Relaxed crystal structures

CSb7 (Fmmm), relaxed in r2SCAN+rVV10:
{"group": "Fmmm", "cell": {"a": 6.175, "b": 6.185, "c": 45.461}, "sites": [["C", "8h", 0, 0.1078, 0], ["Sb", "8c", 0, 0.25, 0.25], ["Sb", "16m", 0, 0.2305, 0.1155], ["Sb", "16m", 0, 0.2332, 0.3181], ["Sb", "16m", 0, 0.2378, 0.4561]]}

CSb7 (P-3m1), relaxed in r2SCAN+rVV10:
{"group": "P-3m1", "cell": {"a": 4.294, "c": 85.121}, "sites": [["C", "6g", 0.3333, 0, 0], ["Sb", "2d", "1/3", "2/3", 0.5089], ["Sb", "2c", 0, 0, 0.5359], ["Sb", "2d", "2/3", "1/3", 0.5538], ["Sb", "2d", "1/3", "2/3", 0.5807], ["Sb", "2c", 0, 0, 0.5986], ["Sb", "2d", "2/3", "1/3", 0.6256], ["Sb", "2d", "1/3", "2/3", 0.6434], ["Sb", "2c", 0, 0, 0.6704], ["Sb", "2d", "2/3", "1/3", 0.6883], ["Sb", "2d", "1/3", "2/3", 0.7152], ["Sb", "2c", 0, 0, 0.7331], ["Sb", "2d", "2/3", "1/3", 0.7601], ["Sb", "2d", "1/3", "2/3", 0.778], ["Sb", "2c", 0, 0, 0.805], ["Sb", "2d", "2/3", "1/3", 0.8228], ["Sb", "2d", "1/3", "2/3", 0.8499], ["Sb", "2c", 0, 0, 0.8677], ["Sb", "2d", "2/3", "1/3", 0.8948], ["Sb", "2d", "1/3", "2/3", 0.9127], ["Sb", "2c", 0, 0, 0.94], ["Sb", "2d", "2/3", "1/3", 0.958]]}

CSb7 (C2/m), relaxed in r2SCAN+rVV10:
{"group": "C2/m", "cell": {"a": 8.036, "b": 4.275, "c": 54.362, "beta": 105.83}, "sites": [["C", "8j", 0.3027, 0.3353, 0.0103], ["Sb", "4i", 0.4529, 0, 0.0375], ["Sb", "4i", 0.2495, 0, 0.0741], ["Sb", "4i", 0.942, 0, 0.1054], ["Sb", "4i", 0.7353, 0, 0.1422], ["Sb", "4i", 0.4269, 0, 0.1738], ["Sb", "4i", 0.2197, 0, 0.2105], ["Sb", "4i", 0.9108, 0, 0.2422], ["Sb", "4i", 0.7034, 0, 0.2789], ["Sb", "4i", 0.3945, 0, 0.3106], ["Sb", "4i", 0.1871, 0, 0.3473], ["Sb", "4i", 0.8781, 0, 0.379], ["Sb", "4i", 0.6708, 0, 0.4157], ["Sb", "4i", 0.3618, 0, 0.4474], ["Sb", "4i", 0.1545, 0, 0.4842]]}

CSb7 (R3m), relaxed in r2SCAN+rVV10:
{"group": "R3m", "cell": {"a": 8.166, "c": 11.951}, "sites": [["C", "3a", 0, 0, 0.15], ["Sb", "3a", 0, 0, 0.7594], ["Sb", "9b", 0.1426, 0.8574, 0.0851], ["Sb", "9b", 0.4963, 0.5037, 0.217]]}

CSb7 (P2/m), relaxed in r2SCAN+rVV10:
{"group": "P2/m", "cell": {"a": 4.781, "b": 4.24, "c": 90.805, "beta": 90.72}, "sites": [["C", "2i", 0, 0.334, 0], ["C", "2j", 0.5, 0.3339, 0], ["C", "4o", 0.25, 0.166, 0.0001], ["Sb", "2m", 0.9577, 0, 0.5172], ["Sb", "2n", 0.5501, 0.5, 0.5171], ["Sb", "2m", 0.0578, 0, 0.5512], ["Sb", "2n", 0.4655, 0.5, 0.5512], ["Sb", "2m", 0.9732, 0, 0.5855], ["Sb", "2n", 0.5657, 0.5, 0.5855], ["Sb", "2m", 0.0735, 0, 0.6195], ["Sb", "2n", 0.4811, 0.5, 0.6195], ["Sb", "2m", 0.989, 0, 0.6538], ["Sb", "2n", 0.5813, 0.5, 0.6538], ["Sb", "2m", 0.0894, 0, 0.6878], ["Sb", "2n", 0.4967, 0.5, 0.6878], ["Sb", "2m", 1.0051, 0, 0.7222], ["Sb", "2n", 0.5971, 0.5, 0.7221], ["Sb", "2m", 0.1053, 0, 0.756], ["Sb", "2n", 0.5127, 0.5, 0.756], ["Sb", "2m", 1.021, 0, 0.7905], ["Sb", "2n", 0.6133, 0.5, 0.7905], ["Sb", "2m", 0.1216, 0, 0.8243], ["Sb", "2n", 0.5288, 0.5, 0.8243], ["Sb", "2m", 1.038, 0, 0.859], ["Sb", "2n", 0.6292, 0.5, 0.859], ["Sb", "2m", 0.1398, 0, 0.8924], ["Sb", "2n", 0.5438, 0.5, 0.8924], ["Sb", "2m", 1.0574, 0, 0.9281], ["Sb", "2n", 0.6446, 0.5, 0.9281], ["Sb", "2m", 0.1581, 0, 0.96], ["Sb", "2n", 0.5596, 0.5, 0.96]]}

CSb7 (P321), relaxed in r2SCAN+rVV10:
{"group": "P321", "cell": {"a": 4.294, "c": 85.25}, "sites": [["C", "1a", 0, 0, 0], ["C", "2d", "1/3", "2/3", -0.0001], ["C", "3e", 0.3334, 0, 0], ["Sb", "2d", "1/3", "2/3", 0.5089], ["Sb", "2c", 0, 0, 0.5358], ["Sb", "2d", "2/3", "1/3", 0.5537], ["Sb", "2d", "1/3", "2/3", 0.5806], ["Sb", "2c", 0, 0, 0.5984], ["Sb", "2d", "2/3", "1/3", 0.6253], ["Sb", "2d", "1/3", "2/3", 0.6432], ["Sb", "2c", 0, 0, 0.6701], ["Sb", "2d", "2/3", "1/3", 0.688], ["Sb", "2d", "1/3", "2/3", 0.7149], ["Sb", "2c", 0, 0, 0.7327], ["Sb", "2d", "2/3", "1/3", 0.7597], ["Sb", "2d", "1/3", "2/3", 0.7775], ["Sb", "2c", 0, 0, 0.8045], ["Sb", "2d", "2/3", "1/3", 0.8223], ["Sb", "2d", "1/3", "2/3", 0.8493], ["Sb", "2c", 0, 0, 0.8672], ["Sb", "2d", "2/3", "1/3", 0.8942], ["Sb", "2d", "1/3", "2/3", 0.912], ["Sb", "2c", 0, 0, 0.9394], ["Sb", "2d", "2/3", "1/3", 0.9573]]}

CSb7 (P2/m), relaxed in r2SCAN+rVV10:
{"group": "P2/m", "cell": {"a": 4.579, "b": 4.273, "c": 69.154, "beta": 92.64}, "sites": [["C", "2i", 0, 0.1721, 0], ["C", "4o", 0.1745, 0.3363, 0.0141], ["Sb", "2m", -0.0004, 0, 0.4789], ["Sb", "2m", 0.1469, 0, 0.5694], ["Sb", "2m", 0.1479, 0, 0.6117], ["Sb", "2m", 0.2263, 0, 0.0691], ["Sb", "2m", 0.2943, 0, 0.66], ["Sb", "2m", 0.2963, 0, 0.7022], ["Sb", "2m", 0.3841, 0, 0.1166], ["Sb", "2m", 0.4008, 0, 0.1588], ["Sb", "2m", 0.4395, 0, 0.0304], ["Sb", "2m", 0.4437, 0, 0.7506], ["Sb", "2m", 0.4478, 0, 0.7928], ["Sb", "2n", 0.0201, 0.5, 0.7959], ["Sb", "2n", 0.0263, 0.5, 0.838], ["Sb", "2n", 0.1288, 0.5, 0.2525], ["Sb", "2n", 0.1311, 0.5, 0.2947], ["Sb", "2n", 0.2012, 0.5, 0.9291], ["Sb", "2n", 0.1891, 0.5, 0.8871], ["Sb", "2n", 0.2783, 0.5, 0.3431], ["Sb", "2n", 0.2794, 0.5, 0.3853], ["Sb", "2n", 0.4259, 0.5, 0.4336], ["Sb", "2n", 0.4268, 0.5, 0.4759]]}
